Relaxed structures: amorphous SiO2/HfO2 with an oxide layer of 50% Cs and 50% V

Each slab has the added oxide between SiO2 below and HfO2 above. Learned potentials melted, quenched and relaxed it. DFT then relaxed only its middle, for up to 12 steps.

A slab (Cs4Hf24O108Si24V4), relaxed in r2SCAN:
164
Lattice="10.5 0 0 0 10.5 0 0 0 30" pbc="T T F"
O 10.183 8.895 5.013
O 0.717 1.18 5.237
O 9.416 6.224 5.285
O 10.373 3.712 5.362
O 7.665 4.291 5.634
O 4.187 0.811 5.731
Si 0.645 10.102 5.708
O 5.076 3.48 5.776
Si 9.2 7.764 5.779
O 7.568 8.087 5.833
O 2.51 2.918 5.913
Si 9.216 4.729 5.938
O 2.205 9.547 5.864
Si 0.905 2.618 6.039
O 4.89 8.663 6.186
Si 3.995 2.358 6.305
O 5.842 6.102 6.343
Si 6.223 4.49 6.382
Si 3.746 9.859 6.405
Si 6.169 7.696 6.642
O 10.27 10.38 7.042
O 9.73 7.758 7.314
O 9.373 4.705 7.568
O 0.59 2.769 7.659
O 4.166 2.169 7.925
O 6.368 3.982 7.91
O 3.679 10.112 8.025
Si 9.988 9.17 8.055
O 6.127 0.39 8.207
O 6.428 7.874 8.265
Si 10.389 3.931 8.581
Si 4.596 0.791 8.688
O 0.977 9.071 8.676
O 8.571 9.499 8.733
Si 7.482 0.126 9.148
O 1.027 4.979 9.061
O 8.331 1.492 9.202
Si 5.993 4.252 9.428
O 6.585 5.681 9.728
O 4.41 4.212 9.774
Si 6.608 7.262 9.789
O 9.526 3.621 9.87
Si 1.294 8.635 10.202
O 4.448 0.978 10.278
Si 8.351 2.644 10.326
O 1.973 7.163 10.259
O 6.828 3.237 10.389
O 8.099 7.478 10.41
Si 1.26 5.711 10.475
O 7.081 10.248 10.682
O 5.479 7.689 10.881
O 10.353 8.579 10.961
O 2.106 9.774 10.963
O 10.324 6.01 11.216
Si 3.811 4.352 11.281
O 2.241 4.741 11.325
Si 9.391 7.345 11.343
O 0.776 1.606 11.595
O 8.723 2.297 11.832
Si 4.427 1.388 11.851
O 4.176 2.971 12.043
Si 1.714 0.368 12.101
O 4.658 5.442 12.061
Si 5.027 7.013 12.349
Si 7.049 10.425 12.293
O 5.853 1.015 12.557
O 3.196 0.73 12.653
V 9.908 1.292 12.873
O 8.942 7.496 12.897
O 8.469 0.195 13.022
O 6.673 9.06 13.051
O 6.468 6.601 13.182
O 3.989 7.715 13.271
O 0.664 10.415 13.26
Si 7.496 7.777 13.581
Cs 6.958 3.662 13.713
O 9.964 2.233 14.167
Cs 1.327 8.095 14.796
O 7.748 7.79 15.179
Cs 4.883 6.668 15.945
O 6.792 10.141 16.515
V 7.978 8.865 16.611
O 2.013 5.37 16.664
O 9.48 9.471 16.721
O 1.78 0.129 16.844
O 4.095 1.534 17.176
Cs 10.106 2.248 17.216
Hf 5.833 0.729 17.905
V 2.868 0.536 17.954
O 7.163 2.205 18.01
O 0.506 7.191 17.991
O 7.634 7.961 18.006
V 1.881 6.107 18.088
O 3.228 7.143 18.197
O 4.082 9.802 18.354
O 2.301 1.785 19.21
O 2.234 4.778 19.402
O 8.572 4.427 19.502
Hf 0.135 8.551 19.497
O 1.852 9.801 19.507
O 6.245 10.102 19.531
O 5.324 4.468 19.645
O 9.022 9.848 19.618
O 5.21 1.906 19.662
Hf 7.016 3.245 19.735
O 5.462 7.532 19.801
Hf 3.552 8.32 19.922
Hf 3.64 3.156 20.006
Hf 7.358 8.374 20.038
O 9.288 7.295 20.257
O 1.598 7.404 20.365
O 0.162 1.664 21.04
O 7.407 1.708 21.039
Hf 1.838 0.617 21.123
Hf 8.833 5.522 21.134
Hf 5.524 0.546 21.202
Hf 5.457 5.888 21.168
Hf 9.072 0.519 21.251
Hf 1.999 5.687 21.263
O 3.714 6.885 21.433
O 7.205 6.851 21.419
O 3.554 1.75 21.479
O 3.86 9.691 21.462
O 0.199 4.808 21.639
O 0.243 9.624 21.631
O 3.614 4.371 21.653
O 7.102 4.359 21.661
O 7.221 9.662 21.723
O 1.951 0.325 23.315
O 5.45 0.323 23.315
O 8.956 0.327 23.317
O 1.949 5.575 23.313
O 5.454 5.572 23.311
O 8.961 5.577 23.314
O 1.947 3.047 23.512
O 5.449 3.045 23.508
O 8.951 3.048 23.508
O 1.952 8.298 23.515
O 5.451 8.295 23.509
O 8.953 8.298 23.513
Hf 0.2 4.165 23.797
Hf 3.698 4.16 23.794
Hf 7.199 4.16 23.796
Hf 0.202 9.413 23.801
Hf 3.7 9.411 23.8
Hf 7.2 9.41 23.8
Hf 1.947 1.575 24.9
Hf 5.447 1.573 24.9
Hf 8.95 1.577 24.9
Hf 1.951 6.824 24.9
Hf 5.451 6.821 24.898
Hf 8.954 6.826 24.902
O 0.2 0.283 25.273
O 3.699 0.278 25.273
O 7.196 0.278 25.271
O 0.196 2.725 25.327
O 3.699 2.719 25.321
O 7.199 2.721 25.323
O 0.201 5.531 25.274
O 3.702 5.526 25.267
O 7.201 5.528 25.267
O 0.203 7.973 25.33
O 3.702 7.968 25.325
O 7.199 7.97 25.326

A slab (Cs4Hf24O108Si24V4), relaxed in r2SCAN:
164
Lattice="10.5 0 0 0 10.5 0 0 0 30" pbc="T T F"
O 1.71 0.561 5.09
O 2.025 3.406 5.217
O 8.828 3.955 5.528
O 2.77 6.049 5.48
O 9.518 6.581 5.47
O 4.935 7.755 5.593
O 2.35 8.626 5.598
O 10.242 9.147 5.564
Si 1.447 2 5.811
O 10.325 1.927 5.934
Si 1.227 9.735 5.933
O 7.623 1.511 6.038
Si 3.375 7.465 6.048
O 7.717 8.217 6.144
Si 2.111 4.739 6.194
Si 8.882 2.516 6.305
Si 9.522 5.212 6.312
Si 9.323 7.994 6.252
Si 6.15 8.318 6.564
O 0.576 4.932 6.692
O 5.924 9.937 6.657
Si 6.875 0.625 7.205
O 2.175 1.933 7.268
O 3.033 4.495 7.489
O 1.116 10.161 7.523
O 8.635 5.38 7.68
O 3.365 7.484 7.673
O 9.944 7.774 7.758
O 8.842 2.826 7.903
O 5.944 7.46 7.944
O 8.086 10.448 8.05
O 5.98 1.523 8.197
Si 1.67 0.915 8.42
Si 8.258 4.146 8.655
Si 4.543 7.228 8.763
O 6.67 3.954 8.878
O 0.179 1.286 9.018
Si 3.352 4.44 9.076
Si 9.263 0.444 9.153
Si 5.776 2.666 9.312
O 4.259 3.135 9.349
Si 10.146 8.054 9.331
O 4.252 5.771 9.413
O 2.731 0.592 9.54
O 9.652 9.518 9.772
O 1.181 7.94 9.907
O 4.556 8.359 9.914
O 2.067 4.195 10.035
O 8.955 4.282 10.084
O 8.503 1.322 10.244
O 9.248 7.062 10.261
O 6.132 2.134 10.813
Si 2.582 0.554 11.164
Si 7.534 1.632 11.466
Si 1.482 8.344 11.476
Si 4.328 8.795 11.454
Si 1.867 3.648 11.601
O 1.417 9.986 11.618
O 3.989 10.381 11.619
O 2.273 2.023 11.694
Si 9.23 4.076 11.656
O 0.235 3.58 11.892
Si 9.31 7.083 11.883
O 2.999 7.953 11.93
O 8.203 2.92 12.235
O 5.713 8.556 12.242
O 7.334 0.253 12.297
O 0.316 7.585 12.337
O 9.012 5.551 12.379
O 8.268 8.168 12.494
O 2.611 4.483 12.674
Si 7.078 9.222 12.824
Cs 5.153 4.149 13.968
O 6.948 9.366 14.43
Cs 0.558 1.378 14.558
O 4.175 9.495 14.786
Cs 1.344 5.42 15.012
O 7.715 3.456 15.12
O 1.352 8.952 15.152
V 5.586 9.949 15.448
O 5.473 1.123 15.71
O 2.938 2.64 15.817
O 3.502 7.391 16.183
O 8.508 1.21 16.254
V 2.478 8.864 16.315
V 7.953 2.726 16.549
Hf 4.034 1.812 17.017
O 5.808 5.448 17.048
O 5.727 9.119 16.98
O 3.001 10.45 17.111
Cs 9.194 9.033 17.175
O 9.294 3.644 17.339
Hf 4.994 7.14 17.474
O 6.428 2.785 17.643
O 1.611 8.427 17.726
O 3.887 3.433 18.301
Hf 5.793 4.356 18.717
O 6.727 7.591 18.708
O 0.715 0.225 18.939
O 4.044 5.895 18.921
O 7.422 0.138 19.004
O 0.75 5.596 18.963
O 4.155 8.457 19.018
O 4.186 0.701 19.203
Hf 9.612 4.243 19.169
O 7.693 5.057 19.186
Hf 2.424 9.76 19.184
Hf 2.446 4.362 19.393
Hf 5.934 9.416 19.386
O 0.922 3.082 19.499
O 9.28 7.782 20.147
O 9.073 2.593 20.159
O 5.795 2.624 20.369
Hf 7.545 6.704 20.442
Hf 0.43 1.341 20.488
Hf 7.635 1.299 20.541
O 2.146 8.072 20.47
Hf 0.468 6.892 20.553
Hf 4.114 7.023 20.638
V 4.381 1.677 20.713
O 3.202 2.848 20.7
O 5.717 5.493 20.876
O 2.28 0.31 21.003
O 9.463 5.387 21.027
O 2.455 5.502 21.036
O 5.904 8.079 20.955
O 5.799 0.21 21.085
O 9.306 0.235 21.079
O 0.59 1.378 22.66
O 4.096 1.374 22.665
O 7.596 1.381 22.671
O 0.595 6.624 22.656
O 4.105 6.622 22.661
O 7.611 6.629 22.665
O 0.598 9.35 22.85
O 0.6 4.096 22.857
O 4.101 4.095 22.861
O 7.6 4.102 22.868
O 4.103 9.347 22.853
O 7.601 9.351 22.86
Hf 2.35 5.208 23.143
Hf 5.851 5.213 23.15
Hf 9.353 5.217 23.147
Hf 2.349 10.462 23.139
Hf 9.349 10.47 23.145
Hf 5.851 10.466 23.151
Hf 0.597 2.625 24.249
Hf 0.601 7.878 24.239
Hf 4.103 7.876 24.243
Hf 7.606 7.879 24.249
Hf 4.097 2.624 24.253
Hf 7.598 2.631 24.257
O 2.342 1.328 24.614
O 5.844 1.331 24.627
O 9.349 1.336 24.623
O 2.351 6.581 24.609
O 5.856 6.582 24.62
O 9.361 6.585 24.622
O 2.348 3.772 24.677
O 5.845 3.774 24.681
O 9.35 3.779 24.678
O 2.352 9.023 24.664
O 5.851 9.023 24.673
O 9.354 9.029 24.671

A slab (Cs4Hf24O108Si24V4), relaxed in r2SCAN:
164
Lattice="10.5 0 0 0 10.5 0 0 0 30" pbc="T T F"
O 1.194 2.421 5.057
O 9.444 0.815 5.416
O 1.853 4.984 5.439
O 3.773 2.955 5.482
O 1.628 7.661 5.534
O 5.391 8.342 5.691
O 7.312 9.922 5.715
O 5.031 0.62 5.831
Si 2.246 3.444 5.774
O 3.962 6.274 5.761
O 1.341 10.381 5.835
Si 0.433 1.247 5.878
O 9.752 8.802 6.005
Si 2.404 6.354 6.129
O 6.418 5.698 6.262
Si 0.856 8.887 6.273
Si 5.823 9.786 6.304
Si 8.786 10.09 6.268
Si 4.861 2.137 6.389
O 6.269 3.005 6.401
Si 5.295 6.881 6.404
Si 6.443 4.4 7.254
O 0.125 1.775 7.382
O 2.088 3.343 7.373
O 2.34 6.485 7.758
O 4.353 1.982 7.94
O 1.108 8.76 7.87
O 5.719 9.681 7.933
O 8.699 10.322 7.883
O 5.27 7.155 8.006
O 5.158 4.375 8.249
O 7.704 4.504 8.285
Si 0.986 2.712 8.362
Si 1.553 7.498 8.772
Si 5.941 8.342 8.862
O 0.121 3.906 9.009
O 7.564 8.169 8.987
Si 4.441 3.17 9.088
Si 8.392 9.547 9.25
O 0.331 6.609 9.299
O 1.584 1.696 9.441
O 3.173 3.843 9.837
Si 7.83 4.598 9.906
Si 0.165 5.178 10.008
O 2.374 8.057 10.04
O 9.741 9.295 10.107
O 7.396 10.408 10.226
O 5.26 2.493 10.338
O 5.219 8.358 10.289
O 9.157 5.242 10.543
O 7.746 3.103 10.566
O 6.672 5.5 10.61
Si 1.679 1.316 10.989
O 2.645 0.024 11.075
O 1.219 4.916 11.182
Si 6.422 2.708 11.432
Si 2.651 4.09 11.407
Si 2.357 8.96 11.378
O 0.204 0.854 11.528
Si 10.12 9.839 11.59
Si 7.243 10.366 11.838
O 2.135 2.563 11.877
Si 5.114 8.192 11.896
O 0.865 8.899 12.097
Si 6.448 5.49 12.242
O 6.771 1.357 12.283
O 3.572 8.489 12.335
O 6.169 9.32 12.448
O 8.729 9.976 12.431
O 6.15 3.884 12.528
O 3.564 4.741 12.46
O 5.462 6.75 12.491
O 7.72 5.786 13.193
Cs 9.822 3.236 13.389
O 8.97 7.889 14.589
V 8.21 6.479 14.825
Cs 7.525 0.007 15.314
Cs 1.393 8.21 15.279
Cs 4.1 4.165 15.353
O 9.374 5.337 15.415
O 10.427 0.366 15.793
O 6.828 6.767 15.816
O 0.338 2.904 16.275
O 5.143 9.603 16.574
O 1.702 5.679 16.807
V 10.377 1.41 17.036
Hf 0.062 4.745 17.093
O 3.674 1.43 17.436
O 4.199 6.519 17.36
Hf 5.766 7.742 17.411
O 8.714 1.668 17.479
O 2.747 9.443 17.512
O 7.545 8.955 17.76
V 4.2 10.375 17.801
O 9.189 5.655 18.117
O 10.253 9.377 18.163
O 1.035 1.086 18.396
Hf 2.792 5.869 18.575
O 5.819 0.761 18.819
O 1.049 4.026 18.83
O 3.613 3.988 18.906
O 6.605 6.743 18.939
V 8.722 9.267 18.93
O 4.814 8.653 19.039
O 6.443 3.807 19.123
O 1.504 7.425 19.085
Hf 1.563 9.557 19.131
Hf 7.512 1.929 19.259
Hf 2.555 2.294 19.337
Hf 7.918 5.263 19.56
O 3.241 0.21 19.701
O 8.489 0.221 19.784
O 8.898 3.321 19.81
O 8.89 7.983 20.045
O 4.073 6.027 20.3
Hf 4.997 4.12 20.517
Hf 5.53 7.428 20.555
Hf 5.118 0.469 20.697
O 4.07 2.325 20.741
Hf 0.111 3.95 20.687
Hf 0.187 7.22 20.721
O 9.344 5.614 20.911
O 1.371 2.381 20.979
O 1.173 9.039 21.045
O 6.592 1.937 21.078
O 1.359 5.586 21.099
O 6.508 5.597 21.15
O 6.218 9.243 21.158
O 0.073 0.403 22.768
O 5.322 0.4 22.769
O 0.074 3.901 22.77
O 5.323 3.9 22.771
O 0.072 7.403 22.768
O 5.322 7.402 22.77
O 2.601 0.394 22.965
O 7.851 0.394 22.965
O 2.601 3.894 22.966
O 7.851 3.895 22.966
O 2.601 7.392 22.965
O 7.851 7.393 22.968
Hf 1.488 2.144 23.254
Hf 6.738 2.143 23.253
Hf 1.488 5.644 23.254
Hf 6.738 5.645 23.255
Hf 1.489 9.144 23.252
Hf 6.738 9.144 23.254
Hf 4.074 0.392 24.354
Hf 9.324 0.394 24.354
Hf 4.074 3.893 24.356
Hf 9.325 3.894 24.355
Hf 4.073 7.393 24.355
Hf 9.325 7.394 24.354
O 0.12 2.149 24.727
O 5.37 2.145 24.726
O 0.12 5.649 24.724
O 5.369 5.648 24.727
O 0.12 9.149 24.724
O 5.369 9.148 24.727
O 2.929 2.143 24.78
O 8.179 2.144 24.778
O 2.928 5.643 24.78
O 8.179 5.644 24.782
O 2.928 9.142 24.778
O 8.179 9.144 24.779

A slab (Cs4Hf24O108Si24V4), relaxed in r2SCAN:
164
Lattice="10.5 0 0 0 10.5 0 0 0 30" pbc="T T F"
O 4.05 3.231 5.126
O 6.595 4.036 5.198
O 1.349 4.02 5.378
O 7.47 6.649 5.389
O 6.12 1.372 5.535
O 5.039 7.69 5.544
O 3.249 5.728 5.609
Si 5.555 2.891 5.71
O 6.96 9.418 5.745
O 9.084 4.483 5.797
Si 2.902 4.169 5.858
Si 7.578 5.099 5.963
Si 6.583 7.89 6.025
O 8.576 0.774 6.217
Si 0.034 3.964 6.363
Si 3.808 7.034 6.373
Si 7.029 0.372 6.471
O 2.605 8.134 6.482
O 0.534 10.145 6.715
O 0.008 2.388 6.75
Si 9.966 0.881 7.027
O 5.448 2.96 7.317
O 2.979 3.756 7.45
Si 1.488 8.949 7.368
O 6.995 5.216 7.498
O 0.316 5.029 7.554
O 6.71 7.757 7.649
O 4.504 6.445 7.747
O 0.514 7.755 7.924
O 6.599 0.377 8.096
Si 6.077 6.374 8.216
Si 4.164 3.02 8.274
O 2.411 9.719 8.454
O 9.461 0.794 8.557
Si 0.559 6.25 8.565
O 3.743 1.508 8.682
Si 7.933 0.537 9.143
O 2.025 6.127 9.37
Si 2.998 0.316 9.506
O 4.566 3.754 9.63
O 6.03 6.303 9.838
O 10.267 5.773 9.935
O 8.156 9.626 9.9
O 7.559 1.863 9.977
O 1.561 3.667 10.054
O 1.817 1.026 10.435
Si 1.259 5.208 10.486
O 4.032 10.008 10.472
O 7.955 4.391 10.877
Si 1.775 2.491 11.158
Si 4.547 3.548 11.234
Si 7.498 2.855 11.254
Si 5.377 6.296 11.342
Si 7.93 8.94 11.349
O 8.504 7.381 11.36
O 4.389 7.558 11.594
O 6.335 9.079 11.56
O 5.936 2.916 11.726
O 4.394 5.072 11.741
Si 4.73 9.152 11.665
O 3.287 2.683 11.767
Si 8.2 5.779 11.768
O 1.313 5.326 12.092
O 0.61 2.845 12.253
O 8.392 2.158 12.404
O 6.666 6.077 12.356
O 8.593 9.898 12.473
O 9.34 5.171 12.793
Si 0.276 4.341 12.94
O 4.267 9.758 13.092
Si 8.249 0.786 13.345
O 6.598 0.864 13.588
V 5.184 0.206 14.366
O 0.57 4.133 14.486
O 9.098 0.784 14.651
Cs 1.331 10.031 14.827
O 4.192 1.282 15.146
Cs 4.884 6.205 15.21
O 5.841 9.716 15.505
O 2.096 6.118 15.629
V 1.651 4.597 15.899
O 3.088 3.617 16.148
O 3.535 8.764 16.269
Cs 8.773 2.93 16.475
Cs 8.603 8.755 16.473
V 4.754 9.206 17.218
O 0.712 4.442 17.27
O 5.904 7.915 17.334
Hf 3.424 2.011 17.367
O 1.866 0.886 17.459
O 4.975 0.558 17.587
O 0.6 7.909 17.712
O 9.565 10.265 18.76
O 4.825 2.757 18.877
O 4.242 9 18.903
O 2.335 2.837 19
O 7.34 2.65 19.139
O 10.197 2.604 19.111
O 4.82 5.973 19.156
O 7.323 6.022 19.167
O 10.13 6.024 19.159
O 2.059 6.174 19.165
V 0.837 7.568 19.247
O 6.953 9.619 19.208
Hf 0.702 0.759 19.264
Hf 6.093 0.982 19.362
Hf 0.78 4.35 19.43
Hf 5.988 7.707 19.491
O 1.571 9.37 19.487
Hf 6.048 4.367 19.61
O 9.859 8.004 20.425
Hf 8.656 9.705 20.514
O 4.537 0.756 20.562
Hf 8.743 6.142 20.634
Hf 3.443 2.584 20.671
Hf 8.794 2.561 20.679
Hf 3.436 6.089 20.697
Hf 3.213 9.462 20.669
O 9.838 4.331 20.916
O 9.872 0.827 20.988
O 2.08 0.901 21.008
O 4.626 4.258 21.013
O 4.615 7.811 20.991
O 7.308 0.903 21.071
O 2.073 4.314 21.087
O 7.336 4.335 21.142
O 7.382 7.818 21.067
O 2.09 7.709 21.161
O 3.226 2.574 22.782
O 8.476 2.575 22.776
O 3.224 6.072 22.775
O 8.473 6.074 22.77
O 3.229 9.578 22.781
O 8.478 9.578 22.774
O 0.696 2.575 22.976
O 5.945 2.572 22.974
O 0.693 6.075 22.964
O 5.944 6.074 22.964
O 0.699 9.577 22.975
O 5.946 9.573 22.971
Hf 1.813 0.827 23.266
Hf 7.062 0.824 23.259
Hf 1.81 4.326 23.259
Hf 7.06 4.324 23.253
Hf 1.81 7.824 23.257
Hf 7.06 7.823 23.251
Hf 4.474 2.573 24.367
Hf 9.721 2.575 24.364
Hf 4.473 6.072 24.359
Hf 9.721 6.074 24.356
Hf 4.474 9.571 24.366
Hf 9.723 9.573 24.362
O 3.176 0.827 24.745
O 8.424 0.826 24.736
O 3.174 4.327 24.737
O 8.423 4.33 24.732
O 3.176 7.822 24.731
O 8.425 7.825 24.727
O 0.367 0.825 24.789
O 5.619 0.821 24.785
O 0.366 4.327 24.783
O 5.618 4.325 24.781
O 0.368 7.821 24.781
O 5.619 7.82 24.781

A slab (Cs4Hf24O108Si24V4), relaxed in r2SCAN:
164
Lattice="10.5 0 0 0 10.5 0 0 0 30" pbc="T T F"
O 5.556 5.339 5.151
O 2.915 6.08 5.178
O 3.831 10.454 5.191
O 4.749 7.971 5.272
O 6.627 9.704 5.295
O 1.243 9.675 5.426
O 7.293 3.114 5.704
Si 4.431 6.442 5.657
O 9.223 9.119 5.694
Si 5.069 9.499 5.731
O 1.045 4.351 5.812
O 0.517 7.113 5.81
Si 2.395 0.167 5.989
O 1.891 1.73 6.044
O 9.864 2.401 6.115
Si 6.113 4.17 6.15
Si 1.555 5.878 6.068
Si 0.204 8.68 6.202
Si 7.862 9.688 6.371
Si 0.844 2.901 6.548
O 4.822 3.277 6.622
Si 8.362 2.306 6.681
O 8.015 0.734 6.86
O 4.457 6.346 7.271
O 5.171 9.845 7.33
O 6.718 4.893 7.489
O 2.683 10.059 7.476
O 1.917 5.953 7.649
O 7.599 8.615 7.586
O 0.293 8.938 7.809
Si 4.509 2.993 8.202
O 8.348 3.036 8.152
O 0.941 3.118 8.162
Si 3.371 5.82 8.334
Si 4.021 10.445 8.311
O 3.85 1.557 8.401
Si 7.117 3.914 8.732
O 3.652 4.265 8.751
O 5.895 2.898 9.024
Si 7.612 8.313 9.143
Si 10.483 8.584 9.352
O 9.092 7.761 9.476
O 3.531 6.795 9.587
O 4.341 9.811 9.729
Si 0.892 3.169 9.806
O 6.586 7.246 9.797
O 7.392 9.743 9.857
O 1.026 7.523 9.993
O 7.306 4.755 10.087
O 10.389 10.008 10.124
O 10.123 2.231 10.241
O 0.724 4.755 10.288
O 2.148 2.48 10.602
Si 6.634 6.01 10.871
Si 0.896 6.229 10.994
Si 10.082 0.82 11.055
Si 3.767 6.784 11.173
Si 4.439 9.795 11.325
O 5.09 5.859 11.409
Si 7.549 9.933 11.451
O 8.57 0.677 11.691
O 2.35 6.239 11.809
O 4.051 8.274 11.791
O 3.39 0.368 11.886
O 5.965 10.115 11.926
Si 2.265 1.615 12.032
O 10.176 6.61 11.992
O 8.284 8.667 12.117
O 0.778 0.857 12.153
O 7.551 6.235 12.163
Si 8.768 7.192 12.687
O 2.643 2.406 13.322
O 8.976 7.245 14.244
Cs 5.092 0.624 14.75
Cs 1.196 7.638 14.95
O 5.823 3.38 15.468
Cs 2.432 3.23 15.942
Cs 7.017 7.049 16.192
O 8.143 10.114 16.206
O 2.937 9.917 16.38
O 9.846 2.034 16.612
O 7.885 4.268 16.884
V 6.111 3.328 17.03
V 8.67 0.738 17.21
V 9.273 3.512 17.412
O 7.491 1.892 17.492
O 10.484 4.667 17.509
O 5.076 1.98 17.582
O 5.403 4.775 17.671
O 0.95 8.774 17.782
V 2.196 10.02 17.821
O 1.494 1.071 17.958
O 9.175 0.152 18.811
O 3.561 9.76 19.112
O 9.26 3.219 19.198
O 9.369 6.678 19.38
O 6.603 3.286 19.522
O 1.399 6.598 19.483
O 4.107 6.78 19.468
O 6.596 6.865 19.488
O 6.309 10.237 19.516
Hf 5.321 1.674 19.585
O 1.284 3.256 19.587
O 4.086 3.353 19.556
Hf 0.2 8.257 19.635
Hf 0.23 1.493 19.718
Hf 0.121 5.007 19.726
Hf 5.273 5.056 19.749
Hf 5.246 8.449 19.885
O 1.021 10.149 19.927
Hf 7.989 6.764 20.919
O 9.061 8.674 20.855
Hf 7.858 10.306 20.918
O 3.84 1.324 20.951
Hf 2.729 3.245 21.015
Hf 7.968 3.235 20.995
Hf 2.752 6.69 21.027
O 9.129 1.458 21.063
O 9.145 4.917 21.142
Hf 2.673 10.169 21.056
O 3.888 5.014 21.314
O 6.594 1.529 21.411
O 1.354 4.984 21.449
O 6.627 5.037 21.398
O 1.338 8.303 21.432
O 3.915 8.513 21.37
O 1.376 1.53 21.468
O 6.601 8.509 21.459
O 2.506 3.23 23.111
O 7.756 3.23 23.109
O 2.508 6.73 23.113
O 7.757 6.732 23.111
O 2.51 10.225 23.116
O 7.758 10.228 23.112
O 5.23 3.238 23.305
O 10.479 3.229 23.303
O 5.228 6.741 23.307
O 10.48 6.733 23.307
O 5.23 10.236 23.306
O 10.482 10.23 23.306
Hf 1.095 1.481 23.594
Hf 6.345 1.486 23.593
Hf 1.095 4.981 23.594
Hf 6.345 4.989 23.593
Hf 1.099 8.482 23.598
Hf 6.347 8.487 23.595
Hf 3.759 3.236 24.695
Hf 9.007 3.229 24.694
Hf 3.759 6.737 24.699
Hf 9.01 6.731 24.696
Hf 3.762 10.234 24.7
Hf 9.011 10.23 24.696
O 2.464 1.486 25.069
O 4.905 1.488 25.118
O 7.712 1.484 25.068
O 10.155 1.48 25.118
O 2.463 4.987 25.069
O 4.906 4.988 25.119
O 7.713 4.985 25.067
O 10.155 4.979 25.117
O 2.468 8.481 25.074
O 4.911 8.489 25.126
O 7.718 8.482 25.069
O 10.16 8.482 25.124

A slab (Cs4Hf24O108Si24V4), relaxed in r2SCAN:
164
Lattice="10.5 0 0 0 10.5 0 0 0 30" pbc="T T F"
O 7.792 6.409 5.233
O 9.318 0.576 5.346
O 5.131 6.697 5.341
O 4.4 3.028 5.423
O 6.5 4.325 5.386
O 0.735 9.336 5.37
O 9.634 3.344 5.517
O 1.735 3.892 5.608
O 2.828 7.731 5.63
O 7.236 1.981 5.672
O 10.344 5.91 5.724
Si 6.416 5.857 5.808
Si 8.843 1.992 6.007
Si 5.953 2.95 5.988
O 9.013 8.357 5.986
Si 0.259 4.372 6.127
Si 9.833 9.723 6.083
Si 9.035 6.769 6.188
Si 2.049 9.017 6.228
Si 3.193 3.701 6.336
O 2.794 10.474 6.335
Si 3.943 6.858 6.443
O 3.531 5.275 6.817
O 6.294 5.914 7.437
O 3.059 2.506 7.458
O 9.304 1.963 7.576
O 5.747 2.725 7.577
Si 2.815 0.906 7.688
O 4.352 7.884 7.68
O 1.593 8.544 7.71
O 9.842 10.011 7.683
O 0.318 4.396 7.755
O 8.743 6.346 7.761
Si 10.226 0.905 8.41
O 1.346 0.961 8.379
Si 7.461 5.685 8.539
O 3.918 0.04 8.573
O 7.516 4.09 8.856
Si 4.274 8.961 8.936
Si 6.216 3.114 9.096
O 1.596 6.312 9.109
Si 0.587 5.05 9.177
Si 1.621 7.928 9.182
O 5.689 8.952 9.734
O 4.892 3.846 9.753
O 6.981 6.369 9.913
O 0.274 8.443 9.881
O 3.024 8.415 9.861
O 9.866 1.067 9.954
O 1.248 3.83 9.984
O 9.78 5.531 10.054
O 6.72 2.012 10.199
O 8.277 8.996 10.769
Si 6.654 9.047 11.052
Si 9.839 8.715 11.157
Si 4.507 3.853 11.35
Si 10.206 1.083 11.539
Si 6.697 6.129 11.493
Si 1.383 3.655 11.576
Si 9.68 5.759 11.666
Si 6.309 1.601 11.769
O 6.273 10.444 11.794
O 0.967 2.108 11.898
O 4.808 2.336 11.85
O 2.953 4.065 11.859
O 5.485 5.1 11.88
O 0.032 9.989 11.906
O 6.383 7.681 11.974
O 8.116 5.553 12.123
O 9.969 7.337 12.063
O 8.891 1.446 12.308
O 0.34 4.761 12.277
O 6.835 2.204 13.172
V 8.427 1.832 14.148
O 9.663 2.839 14.369
Cs 0.825 9.325 14.742
O 8.715 0.243 14.774
Cs 7.623 7.582 14.972
Cs 4.513 2.12 15.184
O 7.527 2.188 15.783
O 4.167 5.529 15.802
Cs 1.315 4.469 16.017
O 1.718 1.452 16.453
O 6.727 5.277 16.513
O 5.989 10.307 16.458
Hf 7.882 0.287 16.774
O 2.147 7.13 16.941
V 5.173 5.947 16.991
O 5.414 7.658 17.045
O 9.194 9.241 16.957
O 2.498 9.578 16.951
Hf 7.469 3.571 17.336
O 9.46 3.874 17.534
O 5.528 3.058 17.73
V 2.006 0.708 17.863
V 2.078 8.277 18.061
Hf 5.283 9.449 18.105
O 3.732 0.659 18.34
O 7.984 1.62 18.392
O 4.469 5.548 18.623
O 7.301 9.671 18.565
O 0.899 9.931 18.65
O 7.897 6.944 18.732
O 0.473 7.541 18.793
Hf 9.078 8.495 18.849
O 3.67 8.272 18.943
O 0.971 1.858 19.006
Hf 10.087 3.521 19.338
O 7.339 4.192 19.278
O 1.151 4.71 19.409
Hf 5.227 3.692 19.564
O 5.592 10.327 20.014
Hf 7.475 0.751 20.163
O 3.5 2.827 20.211
O 9.158 10.043 20.286
Hf 7.615 5.933 20.408
Hf 0.552 6.302 20.416
Hf 4.308 6.718 20.377
Hf 0.417 0.534 20.452
Hf 3.987 0.947 20.45
O 9.423 4.957 20.617
O 2.308 0.059 20.841
O 9.463 2.1 20.794
O 6.006 2.19 20.801
O 5.652 5.189 20.838
O 5.924 7.689 20.83
O 2.366 7.182 20.904
O 9.336 7.481 20.856
O 0.636 1.11 22.517
O 4.134 1.111 22.517
O 7.635 1.112 22.519
O 0.636 6.362 22.509
O 4.137 6.363 22.509
O 7.638 6.363 22.511
O 0.637 3.637 22.707
O 4.133 3.637 22.704
O 7.635 3.639 22.707
O 0.636 8.889 22.707
O 4.141 8.89 22.706
O 7.639 8.892 22.703
Hf 2.385 2.52 22.999
Hf 5.884 2.523 22.997
Hf 9.385 2.522 22.998
Hf 2.389 7.774 22.99
Hf 5.889 7.774 22.99
Hf 9.387 7.774 22.993
Hf 0.638 5.11 24.094
Hf 4.135 5.11 24.093
Hf 7.636 5.111 24.094
Hf 0.637 10.357 24.101
Hf 4.139 10.358 24.1
Hf 7.638 10.358 24.1
O 2.384 1.151 24.475
O 5.882 1.155 24.473
O 9.388 1.153 24.473
O 2.387 3.961 24.524
O 5.884 3.965 24.518
O 9.385 3.963 24.522
O 2.385 6.403 24.462
O 5.887 6.406 24.464
O 9.389 6.404 24.466
O 2.389 9.208 24.52
O 5.891 9.211 24.522
O 9.385 9.209 24.525
